Relaxed crystal structures

V3W2Os3 (R-3m), relaxed in r2SCAN:
{"group": "R-3m", "cell": {"a": 8.642, "c": 5.284}, "sites": [["W", "3a", 0, 0, 0], ["W", "3b", 0, 0, 0.5], ["V", "9e", 0.5, 0, 0], ["Os", "9d", 0.5, 0, 0.5]]}

V4W3Re5 (P4/mmm), relaxed in r2SCAN:
{"group": "P4/mmm", "cell": {"a": 3.067, "c": 18.415}, "sites": [["Re", "1a", 0, 0, 0], ["V", "2h", 0.5, 0.5, 0.0809], ["Re", "2g", 0, 0, 0.1629], ["V", "2h", 0.5, 0.5, 0.2428], ["Re", "2g", 0, 0, 0.3251], ["W", "2h", 0.5, 0.5, 0.4116], ["W", "1b", 0, 0, 0.5]]}

V4W3Ir5 (P4/mmm), relaxed in r2SCAN:
{"group": "P4/mmm", "cell": {"a": 3.916, "c": 11.215}, "sites": [["W", "1a", 0, 0, 0], ["Ir", "1c", 0.5, 0.5, 0], ["V", "4i", 0, 0.5, 0.1678], ["Ir", "2g", 0, 0, 0.3249], ["Ir", "2h", 0.5, 0.5, 0.3269], ["W", "2e", 0, 0.5, 0.5]]}

V4W3Os5 (P4/mmm), relaxed in r2SCAN:
{"group": "P4/mmm", "cell": {"a": 4.183, "c": 9.721}, "sites": [["V", "4i", 0, 0.5, 0.1588], ["W", "1a", 0, 0, 0], ["W", "2e", 0, 0.5, 0.5], ["Os", "1c", 0.5, 0.5, 0], ["Os", "2g", 0, 0, 0.3103], ["Os", "2h", 0.5, 0.5, 0.3079]]}

V3W2Os3 (Pmm2), relaxed in r2SCAN:
{"group": "Pmm2", "cell": {"a": 4.78, "b": 4.952, "c": 4.854}, "sites": [["Os", "1a", 0, 0, 0], ["Os", "1d", 0.5, 0.5, 0.4794], ["V", "2e", 0.2526, 0, 0.4891], ["W", "2h", 0.5, 0.2484, -0.0124], ["V", "1b", 0, 0.5, 0.2474], ["Os", "1b", 0, 0.5, 0.7426]]}

V4W3Os5 (P4/mmm), relaxed in r2SCAN:
{"group": "P4/mmm", "cell": {"a": 3.064, "c": 18.299}, "sites": [["Os", "1a", 0, 0, 0], ["V", "2h", 0.5, 0.5, 0.0802], ["Os", "2g", 0, 0, 0.1633], ["V", "2h", 0.5, 0.5, 0.2403], ["Os", "2g", 0, 0, 0.3239], ["W", "2h", 0.5, 0.5, 0.4123], ["W", "1b", 0, 0, 0.5]]}

VWOs (P-3m1), relaxed in r2SCAN:
{"group": "P-3m1", "cell": {"a": 4.343, "c": 5.306}, "sites": [["W", "1a", 0, 0, 0], ["W", "1b", 0, 0, 0.5], ["V", "2d", "1/3", "2/3", 0.1588], ["Os", "2d", "1/3", "2/3", 0.6645]]}

V8W5Os7 (P4/mmm), relaxed in r2SCAN:
{"group": "P4/mmm", "cell": {"a": 4.236, "c": 15.677}, "sites": [["W", "1a", 0, 0, 0], ["Os", "1c", 0.5, 0.5, 0], ["V", "4i", 0, 0.5, 0.0969], ["Os", "2g", 0, 0, 0.195], ["W", "2h", 0.5, 0.5, 0.1952], ["V", "4i", 0, 0.5, 0.2915], ["Os", "2g", 0, 0, 0.3845], ["Os", "2h", 0.5, 0.5, 0.3858], ["W", "2e", 0, 0.5, 0.5]]}
